Relaxed structures: R-3m CuRhO2(01-12) on Fd-3m MgRh2O4(100)

2 cells of CuRhO2(01-12) on 1 of MgRh2O4(100), with [01-1-1] along [011]; the film is strained by +1.1% and −1.9% in the plane and +0.0% along its normal. The learned potential PET-MAD placed the film on the substrate, for up to three pairs of terminations. DFT then relaxed up to 6 Å on each side of the interface, with the rest of the substrate held and the rest of the film rigid, and the same atoms of each slab alone.

The interface (18 Cu, 11 Mg, 80 O and 40 Rh atoms), relaxed in r2SCAN+rVV10:
149
Lattice="6.029 0 0 0 6.029 0 0 0 60.48" pbc="T T F"
O 4.646 0.403 7.246
Rh 3.31 1.569 7.662
O 1.822 2.651 7.757
Mg 5.857 5.991 8.64
Rh 1.51 2.958 9.629
O 3.011 1.567 9.653
O 6.012 1.563 9.746
Rh 4.463 2.939 9.667
O 2.999 4.285 9.725
O 5.999 4.333 9.682
Mg 2.999 5.911 10.749
O 1.368 3.013 11.729
O 4.668 3.011 11.718
Rh 6.028 1.499 11.782
Rh 6.025 4.514 11.768
O 1.373 6.025 11.865
O 4.634 6.024 11.862
Mg 3.006 3.018 12.832
O 0 1.392 13.825
O 0 4.637 13.825
Rh 1.507 0 13.906
Rh 4.522 0 13.906
O 3.015 1.392 13.988
O 3.015 4.637 13.988
Mg 0 3.015 14.972
O 1.623 0 15.956
O 4.407 0 15.956
Rh 3.015 1.507 16.038
Rh 3.015 4.522 16.038
O 1.623 3.015 16.119
O 4.407 3.015 16.119
Mg 0 0 17.104
O 3.015 1.623 18.088
O 3.015 4.407 18.088
Rh 1.507 3.015 18.169
Rh 4.522 3.015 18.169
O 0 1.623 18.251
O 0 4.407 18.251
Mg 3.015 0 19.235
O 1.392 3.015 20.22
O 4.637 3.015 20.22
Rh 0 1.507 20.301
Rh 0 4.522 20.301
O 1.392 0 20.383
O 4.637 0 20.383
Mg 3.015 3.015 21.367
Rh 1.507 0 22.433
Rh 4.522 0 22.433
O 0 1.392 22.351
O 0 4.637 22.351
O 3.015 1.392 22.514
O 3.015 4.637 22.514
Mg 0 3.015 23.498
O 1.623 0 24.483
O 4.407 0 24.483
Rh 3.015 1.507 24.564
O 1.623 3.015 24.646
O 4.407 3.015 24.646
Rh 3.015 4.522 24.564
Mg 6.02 6.016 25.655
O 3.025 1.634 26.597
O 3.033 4.371 26.596
Rh 1.533 3.014 26.716
Rh 4.537 3.002 26.691
O 0.023 4.359 26.746
O 0.041 1.655 26.809
Mg 3.062 6.027 27.688
O 4.766 6.018 28.525
O 4.659 3.021 28.739
O 1.386 6.019 28.719
Rh 0.009 1.467 28.794
O 1.423 3.03 28.788
Rh 6.003 4.547 28.78
Mg 3.078 2.942 29.983
O 3.22 1.107 30.627
Rh 1.719 0.004 30.689
O 0.053 5 30.666
O 4.03 3.242 31.821
O 1.058 3.109 32.073
Cu 4.03 1.431 32.404
Rh 5.576 4.379 32.428
Rh 2.519 4.423 32.456
Cu 0.986 1.444 32.779
O 4.069 5.675 33.012
O 1.004 5.656 33.124
O 2.567 3.893 34.495
O 5.523 3.886 34.452
Cu 2.552 2.134 35.007
Cu 5.53 2.127 34.978
Rh 1.028 5.134 35.046
Rh 4.051 5.165 35.01
O 2.534 0.387 35.579
O 5.558 0.386 35.575
O 1.03 4.692 37.024
O 4.045 4.692 37.024
Cu 1.029 2.942 37.569
Cu 4.043 2.942 37.569
Rh 2.537 5.959 37.573
Rh 5.552 5.959 37.573
O 1.029 1.194 38.12
O 4.043 1.194 38.12
O 2.538 5.493 39.564
O 5.552 5.493 39.564
Rh 1.03 0.731 40.113
Rh 4.045 0.731 40.113
Cu 2.536 3.743 40.109
Cu 5.55 3.743 40.109
O 2.536 1.995 40.661
O 5.55 1.995 40.661
O 1.03 0.264 42.105
O 4.045 0.264 42.105
Cu 1.029 4.543 42.649
Cu 4.043 4.543 42.649
Rh 2.537 1.531 42.653
Rh 5.552 1.531 42.653
O 1.029 2.795 43.201
O 4.043 2.795 43.201
O 2.538 1.065 44.645
O 5.552 1.065 44.645
Rh 1.03 2.331 45.194
Rh 4.045 2.331 45.194
Cu 2.536 5.344 45.19
Cu 5.55 5.344 45.19
O 2.536 3.596 45.741
O 5.55 3.596 45.741
O 1.03 1.865 47.185
O 4.045 1.865 47.185
Cu 1.029 0.115 47.73
Cu 4.043 0.115 47.73
Rh 2.537 3.132 47.734
Rh 5.552 3.132 47.734
O 1.029 4.396 48.281
O 4.043 4.396 48.281
O 2.536 2.706 49.742
O 5.551 2.706 49.742
Rh 1.028 3.966 50.288
Rh 4.043 3.966 50.288
Cu 2.537 0.978 50.376
Cu 5.552 0.978 50.376
O 2.535 5.218 50.845
O 5.55 5.218 50.845
O 1.026 3.525 52.284
O 4.04 3.525 52.284
Cu 1.023 1.723 52.615
Cu 4.038 1.723 52.615
Rh 2.531 4.868 52.809
Rh 5.546 4.868 52.809
O 1.025 0.045 53.277
O 4.039 0.045 53.277

The strained slab of R-3m CuRhO2(01-12) alone (18 Cu, 36 O and 18 Rh atoms), relaxed in r2SCAN+rVV10:
72
Lattice="6.029 0 0 0 6.029 0 0 0 34.56" pbc="T T F"
O 1.059 3.022 6.685
O 4.074 3.022 6.685
Rh 2.566 4.228 7.136
Rh 5.581 4.228 7.136
Cu 1.059 1.338 7.329
Cu 4.073 1.338 7.329
O 1.059 5.567 7.659
O 4.074 5.567 7.659
O 2.567 3.873 9.098
O 5.582 3.873 9.098
Cu 2.567 2.08 9.545
Cu 5.582 2.08 9.545
Rh 1.06 5.128 9.644
Rh 4.074 5.128 9.644
O 2.567 0.356 10.196
O 5.582 0.356 10.196
O 1.061 4.69 11.65
O 4.075 4.69 11.65
Cu 1.059 2.94 12.195
Cu 4.073 2.94 12.195
Rh 2.568 5.957 12.199
Rh 5.582 5.957 12.199
O 1.059 1.192 12.746
O 4.074 1.192 12.746
O 2.568 5.491 14.19
O 5.582 5.491 14.19
Rh 1.06 0.729 14.739
Rh 4.075 0.729 14.739
Cu 2.566 3.741 14.735
Cu 5.581 3.741 14.735
O 2.566 1.993 15.286
O 5.581 1.993 15.286
O 1.061 0.262 16.73
O 4.075 0.262 16.73
Rh 2.568 1.529 17.279
Rh 5.582 1.529 17.279
Cu 1.059 4.541 17.275
Cu 4.073 4.541 17.275
O 1.059 2.793 17.826
O 4.074 2.793 17.826
O 2.568 1.063 19.27
O 5.582 1.063 19.27
Rh 1.06 2.329 19.819
Rh 4.075 2.329 19.819
Cu 2.566 5.342 19.815
Cu 5.581 5.342 19.815
O 2.566 3.594 20.367
O 5.581 3.594 20.367
O 1.061 1.863 21.811
O 4.075 1.863 21.811
Cu 1.059 0.113 22.355
Cu 4.073 0.113 22.355
Rh 2.568 3.13 22.36
Rh 5.582 3.13 22.36
O 1.059 4.394 22.907
O 4.074 4.394 22.907
O 2.566 2.704 24.368
O 5.581 2.704 24.368
Rh 1.058 3.963 24.914
Rh 4.073 3.963 24.914
Cu 2.568 0.976 25.002
Cu 5.582 0.976 25.002
O 2.565 5.216 25.471
O 5.58 5.216 25.471
O 1.056 3.523 26.91
O 4.07 3.523 26.91
Cu 1.054 1.721 27.24
Cu 4.068 1.721 27.24
Rh 2.562 4.866 27.434
Rh 5.576 4.866 27.434
O 1.055 0.043 27.903
O 4.069 0.043 27.903

The interface (18 Cu, 11 Mg, 80 O and 40 Rh atoms), relaxed in r2SCAN+rVV10:
149
Lattice="6.029 0 0 0 6.029 0 0 0 60.48" pbc="T T F"
O 1.213 0.339 7.054
O 4.456 1.802 7.721
Rh 2.657 1.122 7.766
Mg 5.794 0.157 8.338
Rh 1.586 2.942 9.515
Rh 4.557 2.853 9.468
O 3.095 4.239 9.457
O 0.013 4.351 9.466
O 0.091 1.558 9.671
O 3.018 1.564 9.66
Mg 2.998 5.821 10.586
O 4.663 3.058 11.537
O 1.377 3.05 11.553
Rh 0.003 4.541 11.586
O 1.392 0.005 11.728
O 4.65 0.009 11.709
Rh 0.015 1.52 11.655
Mg 3.034 3.009 12.679
O 0 1.392 13.679
O 0 4.637 13.679
Rh 1.507 0 13.761
Rh 4.522 0 13.761
O 3.015 1.392 13.842
O 3.015 4.637 13.842
Mg 0 3.015 14.827
O 1.623 0 15.811
O 4.407 0 15.811
Rh 3.015 1.507 15.892
Rh 3.015 4.522 15.892
O 1.623 3.015 15.974
O 4.407 3.015 15.974
Mg 0 0 16.958
O 3.015 1.623 17.942
O 3.015 4.407 17.942
Rh 1.507 3.015 18.024
Rh 4.522 3.015 18.024
O 0 1.623 18.105
O 0 4.407 18.105
Mg 3.015 0 19.09
O 1.392 3.015 20.074
O 4.637 3.015 20.074
O 1.392 0 20.237
O 4.637 0 20.237
Rh 0 1.507 20.156
Rh 0 4.522 20.156
Mg 3.015 3.015 21.221
O 0 1.392 22.206
O 0 4.637 22.206
Rh 1.507 0 22.287
Rh 4.522 0 22.287
O 3.015 1.392 22.369
O 3.015 4.637 22.369
Mg 0 3.015 23.353
O 1.623 0 24.337
O 4.407 0 24.337
Rh 3.015 1.507 24.419
Rh 3.015 4.522 24.419
O 1.623 3.015 24.5
O 4.407 3.015 24.5
Mg 6.023 0 25.499
O 3.01 1.635 26.461
O 3.011 4.394 26.461
O 6.026 1.648 26.643
Rh 1.507 3.014 26.555
Rh 4.519 3.014 26.565
O 6.026 4.381 26.643
Mg 3.083 0 27.598
O 4.708 0.001 28.627
O 1.424 3.015 28.56
O 4.664 3.015 28.623
O 1.378 0 28.68
Rh 0.017 1.475 28.673
Rh 0.017 4.555 28.672
Mg 3.076 3.012 29.792
Rh 1.373 6.026 30.655
O 2.164 1.659 30.855
O 2.167 4.366 30.854
O 4.079 3.012 32.101
O 4.056 6.027 32.218
Rh 2.831 1.525 32.665
Rh 2.831 4.5 32.665
Cu 5.768 3.012 32.802
Cu 5.751 6.027 32.827
O 1.523 6.027 33.245
O 1.531 3.013 33.253
O 3.316 1.498 34.667
O 3.316 4.526 34.667
Cu 5.069 1.498 35.2
Rh 2.049 3.012 35.214
Cu 5.069 4.525 35.2
Rh 2.044 6.027 35.222
O 0.786 1.508 35.769
O 0.786 4.516 35.769
O 2.511 3.012 37.209
O 2.511 6.027 37.209
Rh 1.245 1.505 37.758
Cu 4.261 3.01 37.754
Rh 1.245 4.519 37.758
Cu 4.261 6.025 37.754
O 6.009 3.01 38.306
O 6.009 6.025 38.306
O 1.711 1.505 39.75
O 1.711 4.519 39.75
Cu 3.461 1.503 40.294
Rh 0.444 3.012 40.298
Cu 3.461 4.518 40.294
Rh 0.444 6.026 40.298
O 5.209 1.503 40.846
O 5.209 4.518 40.846
O 0.91 3.012 42.29
O 0.91 6.027 42.29
Rh 5.673 1.505 42.839
Cu 2.661 3.01 42.835
Rh 5.673 4.519 42.839
Cu 2.661 6.025 42.835
O 4.408 3.01 43.386
O 4.408 6.025 43.386
O 0.11 1.505 44.83
O 0.11 4.519 44.83
Cu 1.86 1.503 45.375
Rh 4.872 3.012 45.379
Cu 1.86 4.518 45.375
Rh 4.872 6.026 45.379
O 3.608 1.503 45.926
O 3.608 4.518 45.926
O 5.338 3.012 47.37
O 5.338 6.027 47.37
Rh 4.072 1.505 47.919
Cu 1.06 3.01 47.915
Rh 4.072 4.519 47.919
Cu 1.06 6.025 47.915
O 2.807 3.01 48.467
O 2.807 6.025 48.467
O 4.498 1.503 49.927
O 4.498 4.518 49.927
Rh 3.238 3.01 50.473
Rh 3.238 6.024 50.473
Cu 0.197 1.505 50.561
Cu 0.197 4.519 50.561
O 1.986 1.502 51.03
O 1.986 4.517 51.03
O 3.678 3.007 52.469
O 3.678 6.022 52.469
Cu 5.481 3.005 52.8
Cu 5.481 6.019 52.8
Rh 2.336 1.499 52.994
Rh 2.336 4.513 52.994
O 1.13 3.006 53.462
O 1.13 6.021 53.462
